Relaxed point defects in BaPtCuAl5 (Imm2)

Each is one defect in a periodic cell, named by the atoms that it adds and removes. Nearby atoms may have rearranged, and its site needn't be the most stable one. Unless it was free, the lattice is the bulk crystal's, which may come from another functional.

One Ba vacancy (Al40Ba7Cu8Pt8), relaxed in r2SCAN:
63
Lattice="-8.3307 7.2631 0 0 -7.2631 -10.213 -16.6614 -14.5262 -20.4259" pbc="T T T"
Al -18.729 -14.526 -25.631
Ba -22.918 -10.893 -25.528
Al -12.5 -15.895 -23.885
Al -20.822 -13.157 -23.885
Al -16.661 -15.879 -23.797
Al -16.661 -13.173 -23.797
Pt -18.752 -14.526 -23.232
Pt -14.571 -14.526 -23.232
Cu -20.827 -10.895 -22.859
Cu -16.661 -10.88 -22.85
Al -18.752 -9.553 -22.082
Al -18.699 -12.293 -22.011
Al -14.624 -12.293 -22.011
Al -22.955 -9.496 -22.011
Al -16.661 -10.964 -20.521
Al -20.827 -10.895 -20.532
Ba -20.861 -7.263 -20.424
Ba -16.661 -7.263 -20.422
Al -14.62 -12.29 -18.865
Al -10.421 -12.252 -18.797
Al -18.752 -9.538 -18.797
Al -14.571 -9.538 -18.797
Pt -16.661 -10.87 -18.126
Pt -12.496 -10.895 -18.134
Cu -18.756 -7.263 -17.757
Cu -14.567 -7.263 -17.757
Al -16.661 -8.606 -16.988
Al -12.479 -8.618 -16.993
Al -20.843 -5.908 -16.993
Al -16.661 -5.92 -16.988
Al -14.594 -7.263 -15.418
Al -10.39 -7.263 -15.426
Ba -18.735 -3.633 -15.315
Ba -14.588 -3.633 -15.315
Al -8.331 -8.627 -13.661
Al -4.161 -8.632 -13.672
Al -12.5 -5.894 -13.672
Al -8.331 -5.9 -13.661
Pt -10.419 -7.263 -13.019
Pt -6.242 -7.263 -13.019
Cu -12.496 -3.632 -12.646
Cu -8.331 -3.646 -12.637
Al -10.422 -4.973 -11.869
Al -6.24 -4.973 -11.869
Al -14.57 -2.29 -11.869
Al -10.368 -2.233 -11.798
Al -12.496 -3.632 -10.319
Al -8.331 -3.562 -10.308
Ba -12.462 0 -10.211
Al -2.041 -5.026 -8.652
Al -10.372 -2.237 -8.652
Al -6.29 -2.237 -8.652
Al -6.24 -4.989 -8.584
Pt -8.331 -3.656 -7.913
Pt -4.165 -3.632 -7.921
Cu -10.413 0 -7.547
Cu -6.248 0 -7.547
Al -8.331 -1.344 -6.859
Al -8.331 1.344 -6.859
Al -4.182 -1.355 -6.78
Al -12.479 1.355 -6.78
Al -6.272 0 -5.213
Ba -10.404 3.633 -5.102
